Relaxed structures: Pnma SnS(100) on Pm-3m SrTiO3(110)

5 cells of SnS(100) on 4 of SrTiO3(110), with [010] along [001]; the film is strained by −0.3% and −1.5% in the plane and +0.8% along its normal. The learned potential PET-MAD placed the film on the substrate, for up to three pairs of terminations. DFT then relaxed up to 6 Å on each side of the interface, with the rest of the substrate held and the rest of the film rigid, and the same atoms of each slab alone.

The interface (84 O, 40 S, 40 Sn, 28 Sr and 28 Ti atoms), relaxed in r2SCAN+rVV10:
220
Lattice="3.902 0 0 0 22.0729 0 0 0 53.76" pbc="T T F"
O 1.954 4.438 6.501
O 1.954 9.956 6.501
O 1.954 15.474 6.501
O 1.954 20.993 6.501
O 0.002 2.602 7.406
O 0.002 8.12 7.406
O 0.002 13.638 7.406
O 0.002 19.156 7.406
Ti 1.952 3.034 7.529
Ti 1.952 8.552 7.529
Ti 1.952 14.07 7.529
Ti 1.952 19.588 7.529
Sr 0.001 0.075 7.583
Sr 0.001 5.593 7.583
Sr 0.001 11.111 7.583
Sr 0.001 16.63 7.583
O 1.952 1.203 8.819
O 1.952 6.721 8.819
O 1.952 12.239 8.819
O 1.952 17.757 8.819
O 1.95 3.964 9.079
O 1.95 9.482 9.079
O 1.95 15.001 9.079
O 1.95 20.519 9.079
Ti 1.953 0.065 10.306
O 0 5.502 10.314
Ti 1.953 5.583 10.306
O 0 11.02 10.314
Ti 1.953 11.101 10.306
O 0 16.538 10.314
Ti 1.953 16.62 10.306
O 0 22.056 10.314
Sr 0.001 2.793 10.353
Sr 0.001 8.312 10.353
Sr 0.001 13.83 10.353
Sr 0.001 19.348 10.353
O 1.951 1.38 11.699
O 1.951 4.139 11.699
O 1.951 6.898 11.699
O 1.951 9.657 11.699
O 1.951 12.416 11.699
O 1.951 15.175 11.699
O 1.951 17.934 11.699
O 1.951 20.693 11.699
Sr 0 0 13.079
O 0 2.759 13.079
Ti 1.951 2.759 13.079
Sr 0 5.518 13.079
O 0 8.277 13.079
Ti 1.951 8.277 13.079
Sr 0 11.037 13.079
O 0 13.796 13.079
Ti 1.951 13.796 13.079
Sr 0 16.555 13.079
O 0 19.314 13.079
Ti 1.951 19.314 13.079
O 1.951 1.38 14.458
O 1.951 4.139 14.458
O 1.951 6.898 14.458
O 1.951 9.657 14.458
O 1.951 12.416 14.458
O 1.951 15.175 14.458
O 1.951 17.934 14.458
O 1.951 20.693 14.458
O 0 0 15.838
Ti 1.951 0 15.838
Sr 0 2.759 15.838
O 0 5.518 15.838
Ti 1.951 5.518 15.838
Sr 0 8.277 15.838
O 0 11.037 15.838
Ti 1.951 11.037 15.838
Sr 0 13.796 15.838
O 0 16.555 15.838
Ti 1.951 16.555 15.838
Sr 0 19.314 15.838
O 1.951 1.38 17.218
O 1.951 4.139 17.218
O 1.951 6.898 17.218
O 1.951 9.657 17.218
O 1.951 12.416 17.218
O 1.951 15.175 17.218
O 1.951 17.934 17.218
O 1.951 20.693 17.218
Sr 0 0 18.597
O 0 2.759 18.597
Ti 1.951 2.759 18.597
Sr 0 5.518 18.597
O 0 8.277 18.597
Ti 1.951 8.277 18.597
Sr 0 11.037 18.597
O 0 13.796 18.597
Ti 1.951 13.796 18.597
Sr 0 16.555 18.597
O 0 19.314 18.597
Ti 1.951 19.314 18.597
O 1.952 4.163 19.898
O 1.951 9.686 19.885
O 1.951 15.223 19.901
O 1.95 20.727 19.927
O 1.951 1.403 20.065
O 1.952 6.928 20.059
O 1.951 12.456 20.051
O 1.951 17.978 20.062
Sr 0.001 2.773 21.263
O 0.001 5.475 21.35
Sr 3.901 8.287 21.276
O 0.001 10.99 21.333
Sr 0 13.775 21.301
Sr 0.001 19.287 21.319
Ti 1.955 0.014 21.374
Ti 1.948 5.558 21.382
Ti 1.95 11.054 21.378
O 3.901 16.525 21.369
Ti 1.953 16.565 21.383
O 3.901 22.023 21.382
O 1.952 3.862 22.481
O 1.951 9.372 22.472
O 1.951 14.921 22.513
O 1.951 20.436 22.572
O 1.951 1.096 22.948
O 1.952 6.59 22.944
O 1.951 12.105 22.916
O 1.95 17.667 22.943
Ti 1.952 2.896 23.969
Ti 1.951 8.433 24.013
Ti 1.951 13.918 24.04
O 0 2.593 24.085
O 0.001 8.116 24.098
O 0 13.599 24.086
Ti 1.952 19.447 24.075
Sr 0.001 0.029 24.192
Sr 0 16.509 24.194
O 3.901 19.11 24.189
Sr 0 5.579 24.282
Sr 0 11.063 24.256
O 1.951 4.29 25.124
O 1.952 9.837 25.094
O 1.951 15.269 25.145
O 1.951 20.867 25.202
Sn 1.953 8.316 27.154
Sn 1.953 12.993 27.233
Sn 1.952 3.679 27.355
S 0.003 1.017 27.467
Sn 1.953 21.263 27.549
S 0.002 5.481 27.56
S 0.001 9.998 27.566
Sn 1.954 17.256 27.581
S 0.002 14.598 27.775
S 0.003 18.94 27.986
S 1.953 7.822 29.748
S 1.953 12.197 29.679
S 1.954 3.413 30.139
Sn 0.002 6.047 30.139
Sn 0.002 10.433 30.14
S 1.953 16.585 30.069
Sn 0.003 1.67 30.279
S 1.954 21.12 30.349
Sn 0.002 14.848 30.414
Sn 0.003 19.428 30.641
Sn 1.955 0.514 33.054
Sn 1.955 4.929 33.054
Sn 1.955 9.343 33.054
Sn 1.955 13.758 33.054
Sn 1.955 18.172 33.054
S 0.001 3.2 33.404
S 0.001 7.615 33.404
S 0.001 12.029 33.404
S 0.001 16.444 33.404
S 0.001 20.858 33.404
S 1.955 0.995 35.653
S 1.955 5.409 35.653
S 1.955 9.824 35.653
S 1.955 14.238 35.653
S 1.955 18.653 35.653
Sn 0.004 2.724 36.004
Sn 0.004 7.139 36.004
Sn 0.004 11.553 36.004
Sn 0.004 15.968 36.004
Sn 0.004 20.382 36.004
Sn 1.95 3.8 38.675
Sn 1.95 8.215 38.675
Sn 1.95 12.629 38.675
Sn 1.95 17.044 38.675
Sn 1.95 21.458 38.675
S 0.002 1.113 39.037
S 0.002 5.528 39.037
S 0.002 9.942 39.037
S 0.002 14.357 39.037
S 0.002 18.771 39.037
S 1.95 3.32 41.272
S 1.95 7.734 41.272
S 1.95 12.149 41.272
S 1.95 16.563 41.272
S 1.95 20.978 41.272
Sn 3.901 1.591 41.636
Sn 3.901 6.006 41.636
Sn 3.901 10.42 41.636
Sn 3.901 14.835 41.636
Sn 3.901 19.25 41.636
Sn 1.947 0.57 44.344
Sn 1.947 4.985 44.344
Sn 1.947 9.4 44.344
Sn 1.947 13.814 44.344
Sn 1.947 18.229 44.344
S 3.897 3.241 44.695
S 3.897 7.656 44.695
S 3.897 12.07 44.695
S 3.897 16.485 44.695
S 3.897 20.9 44.695
S 1.949 1.044 46.9
S 1.949 5.459 46.9
S 1.949 9.874 46.9
S 1.949 14.288 46.9
S 1.949 18.703 46.9
Sn 3.9 2.797 47.266
Sn 3.9 7.212 47.266
Sn 3.9 11.626 47.266
Sn 3.9 16.041 47.266
Sn 3.9 20.455 47.266

The strained slab of Pnma SnS(100) alone (40 S and 40 Sn atoms), relaxed in r2SCAN+rVV10:
80
Lattice="3.902 0 0 0 22.0729 0 0 0 33.6" pbc="T T F"
Sn 1.956 3.745 6.888
Sn 1.956 8.16 6.888
Sn 1.956 12.574 6.887
Sn 1.956 16.988 6.888
Sn 1.956 21.403 6.888
S 0.004 1.077 7.261
S 0.005 5.493 7.261
S 0.005 9.908 7.261
S 0.005 14.322 7.26
S 0.005 18.735 7.261
S 1.955 12.123 9.449
S 1.955 16.538 9.45
S 1.956 3.295 9.45
S 1.955 7.709 9.45
S 1.955 20.953 9.451
Sn 0.005 1.547 9.825
Sn 0.004 5.961 9.825
Sn 0.005 10.376 9.826
Sn 0.005 14.79 9.825
Sn 0.005 19.205 9.825
Sn 1.958 0.514 12.513
Sn 1.958 4.928 12.513
Sn 1.958 9.343 12.513
Sn 1.958 13.757 12.513
Sn 1.958 18.172 12.513
S 0.004 3.199 12.863
S 0.004 7.614 12.863
S 0.004 12.029 12.863
S 0.004 16.443 12.863
S 0.004 20.858 12.863
S 1.958 0.994 15.112
S 1.958 5.409 15.112
S 1.958 9.823 15.112
S 1.958 14.238 15.112
S 1.958 18.652 15.112
Sn 0.007 2.724 15.463
Sn 0.007 7.138 15.463
Sn 0.007 11.553 15.463
Sn 0.007 15.967 15.463
Sn 0.007 20.382 15.463
Sn 1.953 3.8 18.134
Sn 1.953 8.214 18.134
Sn 1.953 12.629 18.134
Sn 1.953 17.043 18.134
Sn 1.953 21.458 18.134
S 0.005 1.113 18.496
S 0.005 5.527 18.496
S 0.005 9.942 18.496
S 0.005 14.356 18.496
S 0.005 18.771 18.496
S 1.953 3.319 20.731
S 1.953 7.734 20.731
S 1.953 12.148 20.731
S 1.953 16.563 20.731
S 1.953 20.977 20.731
Sn 0.002 1.591 21.095
Sn 0.002 6.005 21.095
Sn 0.002 10.42 21.095
Sn 0.002 14.835 21.095
Sn 0.002 19.249 21.095
Sn 1.95 0.57 23.803
Sn 1.95 4.984 23.803
Sn 1.95 9.399 23.803
Sn 1.95 13.814 23.803
Sn 1.95 18.228 23.803
S 3.9 3.241 24.154
S 3.9 7.655 24.154
S 3.9 12.07 24.154
S 3.9 16.485 24.154
S 3.9 20.899 24.154
S 1.952 1.044 26.359
S 1.952 5.459 26.359
S 1.952 9.873 26.359
S 1.952 14.288 26.359
S 1.952 18.702 26.359
Sn 0.001 2.796 26.725
Sn 0.001 7.211 26.725
Sn 0.001 11.626 26.725
Sn 0.001 16.04 26.725
Sn 0.001 20.455 26.725
